Relaxed structures from a DFT study of these cases:
- a Si vacancy with added 2 H near the interface of HfO2/SiO2 on Si0.75Ge0.25(001) strained to Si
- a Si vacancy near the interface of HfO2/SiO2 on Si0.75Ge0.25(001) strained to Si

They can include metastable forms and reference structures, such as a clean host or a free molecule. Learned potentials proposed many of the starting structures, and made any amorphous part.

A periodic cell (Ge22H6Hf33O130Si99, charge -2, net moment 1 μB), relaxed in r2SCAN:
290
Lattice="10.8885 0 0 0 10.8885 0 1.0626 -0.3853 38.1647" pbc="T T T"
O 2.847 2.766 0.055
O 8.318 8.133 0.106
Si 4.051 3.866 0.219
Si 9.481 9.272 0.199
Si 1.603 1.748 0.328
Si 2.006 7.062 0.295
Si 4.081 9.388 0.284
Si 7.212 6.982 0.404
Si 7.508 1.802 0.487
Si 9.15 3.57 0.486
Ge 2.839 0.058 1.543
Si 0.251 8.142 1.497
Si 8.519 0.051 1.635
Si 5.681 2.778 1.596
Si 3.074 5.507 1.637
Ge 5.598 8.181 1.636
Ge 8.314 5.391 1.732
Ge 0.078 2.756 1.766
Si 4.307 1.383 2.937
Ge 1.568 4.211 3.005
Si 9.82 6.793 2.963
Si 1.529 9.522 2.97
Ge 7.03 9.614 2.977
Si 6.92 4.087 3.125
Si 4.342 6.803 3.113
Si 9.774 1.292 3.174
Si 5.625 0.051 4.375
Ge 2.948 2.738 4.364
Si 8.351 2.714 4.424
Si 0.211 5.512 4.441
Si 2.919 8.2 4.374
Ge 8.415 8.159 4.354
Si 0.269 -0.045 4.47
Si 5.656 5.461 4.509
Si 1.598 1.37 5.803
Si 6.992 1.369 5.764
Si 4.269 4.105 5.801
Si 9.735 4.098 5.777
Si 7.048 6.818 5.813
Si 1.58 6.852 5.769
Si 9.758 9.518 5.782
Si 4.293 9.561 5.764
Ge 8.38 0.004 7.149
Si 0.224 2.744 7.148
Si 5.659 8.183 7.136
Si 2.975 0.051 7.175
Ge 5.628 2.717 7.161
Ge 2.915 5.481 7.185
Si 8.412 5.471 7.178
Ge 11.082 8.148 7.189
Si 9.775 1.38 8.53
Si 7.024 9.494 8.528
Si 4.293 1.381 8.604
Si 1.553 4.089 8.565
Ge 6.998 4.134 8.563
Si 4.34 6.829 8.553
Si 9.733 6.792 8.613
Ge 1.585 9.572 8.561
Si 5.702 -0.028 9.877
Si 11.074 0.023 9.943
Ge 8.387 2.703 9.939
Si 3.004 2.85 9.942
Si 11.103 5.439 9.969
Si 5.605 5.461 9.974
Ge 2.97 8.169 9.977
Si 8.369 8.178 9.958
Si 1.613 1.421 11.158
Si 7.047 1.258 11.291
Si 9.701 4.115 11.315
Si 7 6.808 11.297
Si 4.401 9.552 11.3
Si 4.407 4.077 11.43
Si 1.558 6.81 11.357
Si 9.703 9.557 11.368
H 6.101 2.158 11.988
Ge 3.043 0.138 12.543
Ge 11.068 2.65 12.564
Ge 8.297 5.435 12.743
Si 3.01 5.511 12.668
Si 11.101 8.203 12.714
Si 8.327 -0.011 12.816
Ge 5.684 8.157 12.764
H 5.41 2.158 13.877
Ge 1.59 4.074 13.883
Si 1.677 9.624 13.883
Si 9.732 1.354 14.09
Si 6.874 4.023 14.076
Si 9.738 6.845 14.077
Si 4.247 6.842 14.199
Si 4.281 1.236 14.269
Ge 7.018 9.517 14.359
Si 10.933 5.214 15.23
Si 0.52 0.19 15.302
Si 2.61 2.488 15.272
Si 8.653 3.071 15.293
Si 5.922 5.706 15.432
Si 3.238 8.683 15.361
Si 5.024 10.29 15.513
Si 8.251 7.837 15.629
O 1.478 1.424 15.802
O 9.851 4.103 15.833
O 7.025 6.816 15.948
H 0.814 5.832 16.335
O 8.121 2.275 16.642
O 3.036 3.322 16.606
O 11.177 10.221 16.701
O 2.427 8.569 16.832
O 5.174 5.335 16.859
H 5.295 10.619 16.945
O 8.906 8.092 17.134
Si 1.261 9.341 17.671
Si 2.583 3.394 18.145
Si 7.853 2.704 18.163
O 6.442 3.496 18.219
O 10.023 5.913 18.178
O 1.056 3.974 18.275
Si 5.308 4.644 18.29
Si 9.776 7.503 18.367
O 11.2 8.267 18.434
O 9.214 3.46 18.684
O 2.69 1.918 18.781
O 3.808 4.248 18.815
Si 10.485 4.488 18.811
O 1.979 10.262 18.807
O 7.526 1.419 19.072
O 5.923 5.605 19.458
Si 2.068 0.741 19.671
O 8.984 7.721 19.808
O 11.445 1.24 20.038
O 6.672 10.034 20.126
Si 7.544 0.507 20.386
O 10.705 4.739 20.392
O 9.129 0.199 20.632
O 2.914 0.545 21.035
Si 6.369 5.172 20.954
Si 10.392 0.999 21.209
O 7.812 4.514 21.241
Si 9.181 7.964 21.396
Hf 5.991 8.764 21.445
O 5.27 4.134 21.588
O 6.366 6.631 21.689
O 7.065 1.193 21.765
O 3.236 5.727 21.836
O 10.347 8.926 21.774
O 10.028 2.387 22.05
Hf 9.698 4.436 21.982
O 4.139 8.2 22.047
O 7.837 8.541 22.22
O 2.833 3.118 22.321
Si 3.878 4.333 22.35
O 9.31 6.554 22.255
O 1.539 7.671 22.312
O 11.057 0.258 22.494
Si 3.002 7.158 22.533
O 5.411 10.23 22.712
Hf 3.137 1.013 22.945
O 11.272 4.784 23.308
Hf 0.688 9.213 23.286
O 2.581 9.928 23.441
Hf 7.562 6.606 23.495
Hf 6.585 0.823 23.657
O 4.918 1.93 23.698
O 1.574 1.793 23.9
O 3.836 4.556 24.015
O 6.448 4.976 23.985
Hf 10.424 1.519 24.105
O 8.399 1.965 24.145
O 8.838 4.843 24.119
O 3.331 7.175 24.207
O 5.865 7.584 24.213
Hf 1.833 3.801 24.332
Hf 4.433 9.173 24.272
O 11.447 7.81 24.82
Hf 10.415 6.012 24.882
O 8.714 7.437 24.944
O 10.623 10.583 24.89
O 6.205 10.125 25.037
Hf 5.021 5.899 25.147
O 3.705 0.318 25.192
Hf 7.479 3.576 25.166
O 10.977 3.05 25.415
O 1.362 5.463 25.62
O 6.565 1.652 25.681
Hf 4.508 2.182 25.824
O 2.684 3.003 26.077
O 5.571 3.998 26.114
Hf 2.139 7.301 26.167
O 3.7 8.749 26.179
O 6.682 6.262 26.482
O 3.74 6.006 26.671
O 8.58 9.761 26.676
O 9.779 5.983 26.762
Hf 6.773 -0.252 26.898
Hf 8.279 7.582 26.932
Hf 10.5 10.399 26.94
O 1.438 0.759 27.013
O 1.263 9.104 27.022
Hf 3.018 10.465 27.04
O 7.982 3.742 27.057
O 9.91 1.435 27.19
Hf 0.924 2.698 27.307
O 4.701 0.879 27.495
O 6.489 8.795 27.71
Hf 6.491 4.902 28.042
O 1.922 6.887 28.228
O 9.959 7.94 28.167
O 7.257 1.12 28.339
O 10.372 3.899 28.356
Hf 8.858 2.48 28.521
O 2.212 3.787 28.484
O 4.87 3.701 28.657
Hf 3.372 5.456 28.653
O 8.011 6.156 28.702
Hf 9.942 5.843 28.89
O 5.21 6.391 29.003
O 2.754 9.703 29.016
O 10.603 10.321 29.032
Hf 0.821 8.499 29.125
Hf 5.574 1.87 29.321
O 0.908 1.855 29.509
O 7.279 3.454 29.547
Hf 5.755 8.321 29.534
O 5.394 10.472 29.807
O 3.709 1.491 30.034
Hf 2.345 2.958 30.349
O 11.045 6.928 30.267
O 9.259 1.865 30.423
O 2.881 5.11 30.542
O 7.371 8.195 30.518
Hf 10.884 0.478 30.733
Hf 3.589 10.348 30.662
O 9.521 4.646 30.891
O 4.39 8.458 31.041
O 0.908 9.347 31.04
O 5.835 2.488 31.379
Hf 7.907 3.225 31.532
O 1.937 0.839 31.752
O 1.04 3.668 31.808
Si 10.559 4.483 32.107
Si 7.697 8.393 32.086
O 3.49 3.366 32.22
O 7.06 4.915 32.217
Hf 11.15 7.852 32.287
O 9.866 0.082 32.429
O 2.376 7.196 32.413
O 9.157 7.832 32.356
O 7.447 9.94 32.462
Hf 2.494 5.166 32.61
Si 4.823 2.586 32.657
O 7.789 1.693 32.777
O 11.218 5.795 32.77
O 6.488 7.577 32.903
O 3.201 9.822 32.853
O 4.251 1.102 33.031
Si 8.392 0.235 33.071
Si 2.739 0.46 33.138
O 4.713 5.928 33.089
Hf 4.04 7.935 33.104
O 9.743 3.568 33.21
Si 6.363 5.923 33.235
O 5.432 3.304 33.991
O 11.184 8.708 34.078
O 1.915 0.767 34.456
O 2.43 5.178 34.573
O 7.177 5.823 34.647
O 8.248 0.05 34.694
Si 9.967 3.419 34.87
O 3.405 7.592 34.963
O 11.497 2.869 35.199
O 8.774 2.491 35.405
O 9.627 4.9 35.408
O 9.249 7.455 35.381
O 3.476 2.532 35.463
Si 5.104 2.787 35.522
Si 10.747 8.126 35.513
Si 1.946 1.948 35.58
Si 8.478 6.047 35.61
Si 2.43 6.43 35.595
Si 7.793 1.223 35.709
O 6.181 1.551 35.655
O 11.808 6.958 35.864
O 5.439 3.785 36.767
O 10.811 9.2 36.758
O 1.856 1.258 37.039
O 2.84 5.861 37.061
O 7.865 5.974 37.108
O 8.122 0.756 37.207
H 5.796 9.572 37.238
H 10.706 3.612 37.327
O 4.032 7.904 37.96

A periodic cell (Ge22H6Hf33O130Si99), relaxed in HSE06:
290
Lattice="10.8885 0 0 0 10.8885 0 1.0626 -0.3853 38.1647" pbc="T T T"
O 2.848 2.758 0.093
O 8.321 8.133 0.144
Si 4.05 3.855 0.226
Si 9.48 9.27 0.204
Si 1.601 1.743 0.333
Si 2.004 7.066 0.29
Si 4.072 9.393 0.281
Si 7.209 6.984 0.406
Si 7.499 1.804 0.494
Si 9.136 3.567 0.496
Ge 2.831 0.056 1.55
Si 0.249 8.139 1.498
Si 8.514 0.052 1.628
Si 5.676 2.775 1.614
Si 3.075 5.507 1.626
Ge 5.589 8.182 1.63
Ge 8.304 5.39 1.74
Ge 0.067 2.753 1.764
Si 4.298 1.376 2.94
Ge 1.563 4.216 2.984
Si 9.816 6.793 2.957
Si 1.518 9.519 2.969
Ge 7.019 9.622 2.961
Si 6.912 4.092 3.135
Si 4.337 6.799 3.103
Si 9.761 1.291 3.167
Ge 2.93 2.738 4.349
Ge 8.406 8.17 4.332
Si 5.615 0.043 4.37
Si 8.347 2.715 4.417
Si 0.211 5.51 4.423
Si 2.911 8.191 4.355
Si 5.651 5.474 4.511
Si 0.251 10.841 4.458
Si 6.98 1.37 5.745
Si 4.28 9.539 5.745
Si 1.574 1.367 5.784
Si 4.26 4.104 5.775
Si 9.744 4.101 5.756
Si 7.047 6.844 5.803
Si 1.569 6.854 5.75
Si 9.742 9.52 5.77
Si 2.941 0.02 7.124
Ge 8.361 0.008 7.135
Si 0.203 2.734 7.146
Ge 5.615 2.718 7.134
Si 8.437 5.501 7.131
Si 5.656 8.198 7.147
Ge 2.908 5.478 7.156
Ge 11.071 8.149 7.169
Si 4.262 1.339 8.521
Si 9.738 1.377 8.529
Si 1.54 4.099 8.535
Ge 7.031 4.154 8.473
Si 4.321 6.822 8.529
Si 7.004 9.539 8.546
Ge 1.561 9.568 8.549
Si 9.729 6.807 8.604
Si 5.662 0.041 9.892
Si 11.034 0.016 9.93
Ge 8.333 2.733 9.927
Si 2.958 2.761 9.855
Si 11.107 5.44 9.947
Si 5.658 5.456 9.904
Si 8.347 8.197 9.94
Ge 2.971 8.168 9.956
Si 1.58 1.391 11.148
Si 4.513 3.9 11.227
Si 6.755 1.571 11.296
Si 9.708 4.112 11.281
Si 1.616 6.753 11.328
Si 6.985 6.823 11.279
Si 4.389 9.558 11.279
Si 9.623 9.609 11.356
Ge 2.989 0.088 12.527
Ge 11.059 2.65 12.544
Si 3.136 5.366 12.634
Ge 8.376 5.512 12.689
Ge 5.683 8.178 12.747
Si 11.088 8.189 12.68
Si 8.154 0.149 12.771
H 6.244 3.358 13.543
H 5.353 1.892 13.712
Ge 1.617 4.052 13.849
Si 1.648 9.579 13.871
Si 9.728 1.325 14.047
Si 4.246 6.832 14.149
Si 9.767 6.86 14.102
Si 4.217 1.135 14.281
Si 7.141 4.252 14.304
Ge 7.008 9.557 14.335
Si 11.01 5.233 15.226
Si 0.507 0.151 15.281
Si 2.593 2.471 15.269
Si 3.199 8.634 15.346
Si 8.816 3.007 15.375
Si 5.882 5.839 15.503
Si 4.997 10.213 15.523
Si 8.275 7.902 15.638
O 1.449 1.405 15.742
O 9.974 4.087 15.838
O 7.012 6.926 15.951
H 0.897 5.858 16.318
O 3.009 3.305 16.594
O 8.251 2.218 16.692
O 11.179 10.207 16.682
O 2.404 8.542 16.812
O 5.134 5.451 16.898
H 5.244 10.55 16.953
O 8.934 8.126 17.129
Si 1.266 9.344 17.669
O 6.482 3.554 18.025
Si 2.582 3.398 18.146
Si 7.876 2.74 18.174
O 10.05 5.946 18.154
O 1.073 4.013 18.281
Si 5.327 4.656 18.279
Si 9.787 7.529 18.379
O 11.208 8.291 18.445
O 9.218 3.521 18.681
O 2.667 1.925 18.772
O 3.84 4.221 18.785
Si 10.502 4.533 18.825
O 2.002 10.278 18.769
O 7.464 1.525 19.131
O 5.963 5.558 19.462
Si 2.061 0.742 19.665
O 8.99 7.743 19.803
O 11.434 1.215 20.028
O 6.649 10.087 20.132
Si 7.517 0.556 20.41
O 10.706 4.781 20.396
O 9.105 0.251 20.614
O 2.91 0.555 21.02
Si 6.375 5.183 20.982
Si 10.381 1.016 21.209
O 7.81 4.526 21.272
Si 9.18 7.984 21.397
Hf 5.986 8.799 21.452
O 5.263 4.161 21.602
O 6.364 6.658 21.674
O 7.051 1.217 21.797
O 3.233 5.759 21.832
O 10.343 8.941 21.779
O 10.037 2.41 22.041
Hf 9.702 4.46 21.996
O 4.146 8.226 22.043
O 9.3 6.575 22.245
O 7.834 8.561 22.208
O 2.84 3.144 22.326
O 1.549 7.709 22.309
Si 3.87 4.368 22.356
O 11.034 0.274 22.493
Si 3.007 7.189 22.533
O 5.402 10.256 22.736
Hf 3.125 1.031 22.928
O 11.266 4.802 23.317
Hf 0.69 9.233 23.291
O 2.586 9.957 23.445
Hf 7.562 6.634 23.496
Hf 6.568 0.845 23.684
O 4.877 1.931 23.733
O 1.577 1.816 23.879
O 3.825 4.597 24.01
O 6.458 5.005 23.988
Hf 10.428 1.54 24.106
O 8.843 4.864 24.113
O 8.399 1.984 24.156
O 3.337 7.209 24.205
O 5.866 7.604 24.218
Hf 1.832 3.826 24.339
Hf 4.434 9.191 24.289
O 11.453 7.826 24.821
Hf 10.413 6.032 24.892
O 8.717 7.44 24.949
O 10.63 10.61 24.893
O 6.211 10.151 25.052
O 3.704 0.324 25.229
Hf 7.488 3.604 25.175
Hf 5.028 5.912 25.153
O 10.995 3.056 25.418
O 1.363 5.48 25.619
O 6.565 1.673 25.683
Hf 4.526 2.182 25.864
O 2.703 3.001 26.052
O 5.572 4.001 26.093
Hf 2.146 7.312 26.171
O 3.698 8.768 26.187
O 6.688 6.261 26.489
O 3.742 6.02 26.669
O 8.6 9.762 26.682
O 9.777 5.991 26.768
Hf 6.817 -0.251 26.913
Hf 8.29 7.575 26.946
Hf 10.519 10.423 26.947
O 1.449 0.766 27.017
O 1.271 9.114 27.032
O 7.976 3.747 27.07
Hf 3.011 10.464 27.071
O 9.922 1.45 27.203
Hf 0.928 2.703 27.32
O 4.684 0.893 27.506
O 6.497 8.816 27.719
Hf 6.502 4.911 28.057
O 1.933 6.895 28.227
O 9.964 7.926 28.183
O 7.252 1.133 28.339
O 10.377 3.906 28.36
Hf 8.864 2.491 28.538
O 2.232 3.778 28.478
O 4.899 3.675 28.63
Hf 3.369 5.462 28.651
O 8.015 6.166 28.707
Hf 9.948 5.85 28.906
O 5.208 6.39 29.004
O 2.763 9.709 29.032
O 10.614 10.321 29.027
Hf 0.823 8.502 29.134
Hf 5.587 1.875 29.358
O 0.914 1.86 29.516
Hf 5.761 8.326 29.549
O 7.289 3.457 29.567
O 5.397 10.476 29.805
O 3.723 1.499 30.055
O 11.058 6.927 30.27
O 9.26 1.862 30.425
Hf 2.349 2.961 30.358
O 2.886 5.096 30.534
O 7.373 8.208 30.531
Hf 10.886 0.476 30.739
Hf 3.603 10.358 30.68
O 9.536 4.637 30.911
O 0.894 9.348 31.041
O 4.407 8.474 31.053
O 5.848 2.484 31.4
Hf 7.922 3.228 31.556
O 1.94 0.834 31.757
O 1.058 3.674 31.819
Si 10.578 4.482 32.124
Si 7.709 8.398 32.096
O 3.504 3.376 32.217
O 7.069 4.912 32.241
Hf 11.156 7.852 32.297
O 9.874 0.087 32.433
O 2.394 7.202 32.416
O 9.167 7.835 32.354
O 7.462 9.941 32.479
Hf 2.511 5.176 32.613
Si 4.824 2.587 32.667
O 7.809 1.695 32.79
O 11.237 5.798 32.771
O 6.503 7.579 32.91
O 3.209 9.829 32.856
O 4.245 1.108 33.033
Si 8.407 0.236 33.082
Si 2.738 0.462 33.145
O 4.729 5.942 33.1
Hf 4.052 7.942 33.117
O 9.769 3.571 33.231
Si 6.376 5.93 33.247
O 5.424 3.298 34.005
O 11.184 8.702 34.09
O 1.916 0.772 34.461
O 2.438 5.191 34.574
O 8.262 0.053 34.705
O 7.185 5.834 34.66
Si 9.98 3.417 34.89
O 3.416 7.599 34.972
O 11.506 2.868 35.233
O 8.792 2.484 35.42
O 9.626 4.892 35.429
O 9.262 7.447 35.403
O 3.483 2.517 35.487
Si 5.107 2.773 35.53
Si 10.756 8.122 35.522
Si 1.952 1.94 35.592
Si 8.485 6.045 35.62
Si 2.441 6.439 35.595
Si 7.802 1.225 35.712
O 6.192 1.549 35.655
O 11.825 6.968 35.88
O 5.442 3.761 36.785
O 10.811 9.193 36.773
O 1.866 1.243 37.049
O 2.847 5.867 37.063
O 7.869 5.978 37.118
O 8.11 0.769 37.22
H 5.787 9.584 37.241
H 10.688 3.619 37.341
O 4.016 7.918 37.973

A periodic cell (Ge22H6Hf33O130Si99, charge -1, net moment 1 μB), relaxed in HSE06:
290
Lattice="10.8885 0 0 0 10.8885 0 1.0626 -0.3853 38.1647" pbc="T T T"
O 2.844 2.758 0.074
O 8.315 8.133 0.126
Si 4.044 3.856 0.235
Si 9.476 9.268 0.214
Si 1.6 1.742 0.341
Si 2 7.067 0.303
Si 4.068 9.39 0.29
Si 7.206 6.986 0.415
Si 7.497 1.801 0.506
Si 9.133 3.564 0.504
Si 0.245 8.14 1.507
Si 8.511 0.048 1.641
Ge 2.83 0.055 1.557
Si 5.672 2.774 1.616
Si 3.068 5.506 1.638
Ge 5.586 8.182 1.641
Ge 8.303 5.39 1.744
Ge 0.067 2.753 1.77
Si 4.297 1.378 2.946
Ge 1.558 4.214 3.001
Si 9.813 6.792 2.967
Si 1.516 9.52 2.979
Ge 7.018 9.616 2.979
Si 6.909 4.089 3.136
Si 4.333 6.799 3.114
Si 9.763 1.289 3.177
Si 5.614 0.048 4.379
Ge 2.933 2.738 4.361
Si 8.341 2.713 4.422
Si 0.203 5.51 4.437
Si 2.909 8.196 4.369
Ge 8.405 8.162 4.35
Si 5.648 5.467 4.516
Si 0.255 10.842 4.472
Si 1.583 1.368 5.799
Si 6.978 1.371 5.759
Si 4.259 4.104 5.791
Si 9.729 4.098 5.768
Si 7.04 6.83 5.815
Si 1.567 6.854 5.76
Si 9.742 9.521 5.781
Si 4.28 9.551 5.757
Ge 8.362 0.007 7.146
Si 0.201 2.736 7.143
Si 5.653 8.198 7.142
Si 2.96 0.041 7.154
Ge 5.614 2.719 7.153
Ge 2.905 5.482 7.168
Si 8.414 5.48 7.159
Ge 11.07 8.15 7.178
Si 9.743 1.385 8.532
Si 1.534 4.092 8.537
Ge 7.011 4.138 8.53
Si 4.329 6.828 8.533
Si 6.997 9.531 8.546
Si 4.279 1.358 8.575
Si 9.721 6.8 8.604
Ge 1.568 9.574 8.552
Si 5.71 0.045 9.915
Si 11.04 0.018 9.926
Si 2.968 2.815 9.883
Si 5.605 5.447 9.93
Si 11.1 5.442 9.945
Si 8.348 8.192 9.938
Ge 8.325 2.685 9.952
Ge 2.97 8.172 9.956
Si 1.586 1.408 11.132
Si 4.457 3.958 11.328
Si 9.701 4.102 11.268
Si 1.581 6.786 11.332
Si 6.97 6.818 11.264
Si 4.398 9.565 11.269
Si 6.821 1.494 11.388
Si 9.655 9.58 11.358
Ge 2.994 0.1 12.511
Ge 11.062 2.654 12.54
Si 3.073 5.438 12.603
Si 8.227 0.078 12.739
Ge 8.369 5.51 12.669
Ge 5.681 8.177 12.743
Si 11.088 8.193 12.675
H 6.231 3.366 13.488
H 5.351 1.92 13.661
Ge 1.614 4.07 13.839
Si 1.656 9.589 13.862
Si 9.736 1.313 14.037
Si 4.229 6.842 14.142
Si 9.758 6.856 14.088
Si 4.229 1.161 14.249
Si 7.127 4.242 14.272
Ge 7.026 9.551 14.32
Si 2.606 2.484 15.243
Si 10.989 5.223 15.211
Si 0.523 0.168 15.27
Si 8.801 3 15.347
Si 3.22 8.657 15.334
Si 5.875 5.83 15.476
Si 5.015 10.241 15.492
Si 8.261 7.89 15.62
O 1.472 1.415 15.745
O 9.949 4.082 15.839
O 7.009 6.904 15.957
H 0.862 5.852 16.314
O 3.023 3.311 16.584
O 8.235 2.221 16.68
O 11.19 10.226 16.682
O 2.422 8.559 16.811
O 5.138 5.432 16.885
H 5.264 10.586 16.922
O 8.924 8.119 17.123
Si 1.273 9.348 17.651
Si 2.587 3.398 18.125
O 6.478 3.543 18.063
Si 7.878 2.735 18.16
O 10.048 5.946 18.166
O 1.075 4.007 18.277
Si 5.322 4.653 18.268
Si 9.789 7.532 18.36
O 11.21 8.293 18.429
O 9.219 3.514 18.683
O 2.669 1.927 18.766
O 3.837 4.221 18.786
Si 10.504 4.526 18.808
O 1.996 10.271 18.781
O 7.489 1.512 19.123
O 5.951 5.565 19.458
Si 2.059 0.744 19.649
O 9.002 7.75 19.8
O 11.434 1.222 20.027
O 6.655 10.086 20.135
Si 7.524 0.557 20.405
O 10.709 4.766 20.388
O 9.107 0.244 20.638
O 2.906 0.565 21.014
Si 6.369 5.182 20.969
Si 10.388 1.016 21.208
O 7.806 4.533 21.277
Si 9.183 7.982 21.39
Hf 5.989 8.792 21.44
O 5.262 4.159 21.602
O 6.355 6.653 21.675
O 7.046 1.222 21.79
O 3.233 5.763 21.834
O 10.335 8.943 21.802
O 10.039 2.407 22.048
Hf 9.705 4.46 21.979
O 4.148 8.229 22.057
O 9.306 6.572 22.244
O 7.831 8.55 22.203
O 2.833 3.15 22.327
O 1.55 7.712 22.313
Si 3.869 4.37 22.352
O 11.053 0.278 22.492
Si 3.007 7.191 22.536
O 5.414 10.248 22.732
Hf 3.117 1.034 22.913
O 11.264 4.801 23.316
Hf 0.693 9.238 23.294
O 2.592 9.962 23.446
Hf 7.562 6.625 23.485
Hf 6.567 0.845 23.673
O 4.872 1.924 23.726
O 1.58 1.819 23.884
O 3.826 4.596 24.009
O 6.456 4.999 23.991
Hf 10.43 1.544 24.1
O 8.841 4.863 24.116
O 8.399 1.981 24.157
O 3.335 7.207 24.208
O 5.867 7.597 24.222
Hf 1.832 3.828 24.337
Hf 4.44 9.189 24.283
O 11.452 7.829 24.824
Hf 10.411 6.034 24.886
O 8.712 7.437 24.945
O 10.63 10.614 24.892
O 6.213 10.15 25.049
O 3.706 0.322 25.238
Hf 7.489 3.603 25.175
Hf 5.029 5.909 25.153
O 10.995 3.056 25.419
O 1.361 5.481 25.617
O 6.562 1.673 25.678
Hf 4.523 2.179 25.859
O 2.704 3.004 26.053
O 5.573 4 26.097
Hf 2.146 7.312 26.171
O 3.699 8.767 26.186
O 6.687 6.261 26.494
O 3.741 6.018 26.67
O 8.601 9.763 26.68
O 9.777 5.994 26.765
Hf 6.819 -0.248 26.908
Hf 8.291 7.574 26.941
Hf 10.521 10.424 26.947
O 1.451 0.766 27.018
O 1.273 9.116 27.034
O 7.976 3.747 27.071
Hf 3.014 10.463 27.072
O 9.923 1.45 27.206
Hf 0.93 2.704 27.319
O 4.686 0.897 27.508
O 6.494 8.823 27.719
Hf 6.502 4.911 28.058
O 1.935 6.897 28.227
O 9.965 7.928 28.181
O 7.253 1.136 28.337
O 10.379 3.908 28.357
Hf 8.866 2.493 28.539
O 2.232 3.78 28.478
O 4.899 3.68 28.636
Hf 3.371 5.463 28.654
O 8.016 6.166 28.706
Hf 9.949 5.851 28.905
O 5.209 6.394 29.005
O 2.765 9.71 29.037
O 10.614 10.322 29.027
Hf 0.822 8.503 29.137
Hf 5.588 1.876 29.36
O 0.914 1.861 29.516
Hf 5.76 8.331 29.549
O 7.291 3.458 29.568
O 5.4 10.483 29.81
O 3.722 1.503 30.052
O 11.059 6.926 30.267
O 9.261 1.863 30.425
Hf 2.349 2.964 30.36
O 2.886 5.097 30.535
O 7.372 8.21 30.529
Hf 10.886 0.477 30.741
Hf 3.605 10.363 30.685
O 9.537 4.639 30.909
O 0.889 9.348 31.043
O 4.408 8.478 31.053
O 5.846 2.488 31.4
Hf 7.922 3.231 31.56
O 1.939 0.834 31.755
O 1.056 3.674 31.82
Si 10.576 4.483 32.125
Si 7.709 8.397 32.096
O 3.503 3.376 32.217
O 7.067 4.915 32.238
O 9.167 7.833 32.347
Hf 11.157 7.854 32.306
O 9.873 0.089 32.432
O 2.394 7.202 32.415
O 7.464 9.94 32.477
Hf 2.511 5.176 32.62
Si 4.823 2.588 32.67
O 7.806 1.692 32.782
O 11.237 5.799 32.77
O 6.503 7.58 32.909
O 3.205 9.829 32.855
O 4.244 1.104 33.021
Si 8.406 0.237 33.085
Si 2.735 0.463 33.147
O 4.729 5.944 33.098
Hf 4.051 7.942 33.124
O 9.764 3.573 33.228
Si 6.377 5.931 33.25
O 5.424 3.296 34.005
O 11.177 8.707 34.09
O 1.912 0.772 34.459
O 2.442 5.194 34.574
O 8.258 0.054 34.704
O 7.185 5.834 34.658
Si 9.978 3.418 34.894
O 3.414 7.599 34.97
O 11.505 2.869 35.222
O 8.787 2.483 35.409
O 9.623 4.894 35.424
O 9.259 7.448 35.394
O 3.48 2.516 35.473
Si 5.105 2.774 35.538
Si 10.75 8.125 35.529
Si 1.95 1.94 35.597
Si 8.483 6.047 35.627
Si 2.439 6.439 35.604
Si 7.8 1.224 35.721
O 6.19 1.548 35.652
O 11.82 6.966 35.863
O 5.438 3.764 36.784
O 10.812 9.191 36.775
O 1.865 1.243 37.048
O 2.841 5.87 37.067
O 7.865 5.98 37.119
O 8.116 0.769 37.221
H 5.781 9.577 37.246
H 10.674 3.599 37.338
O 4.015 7.913 37.97
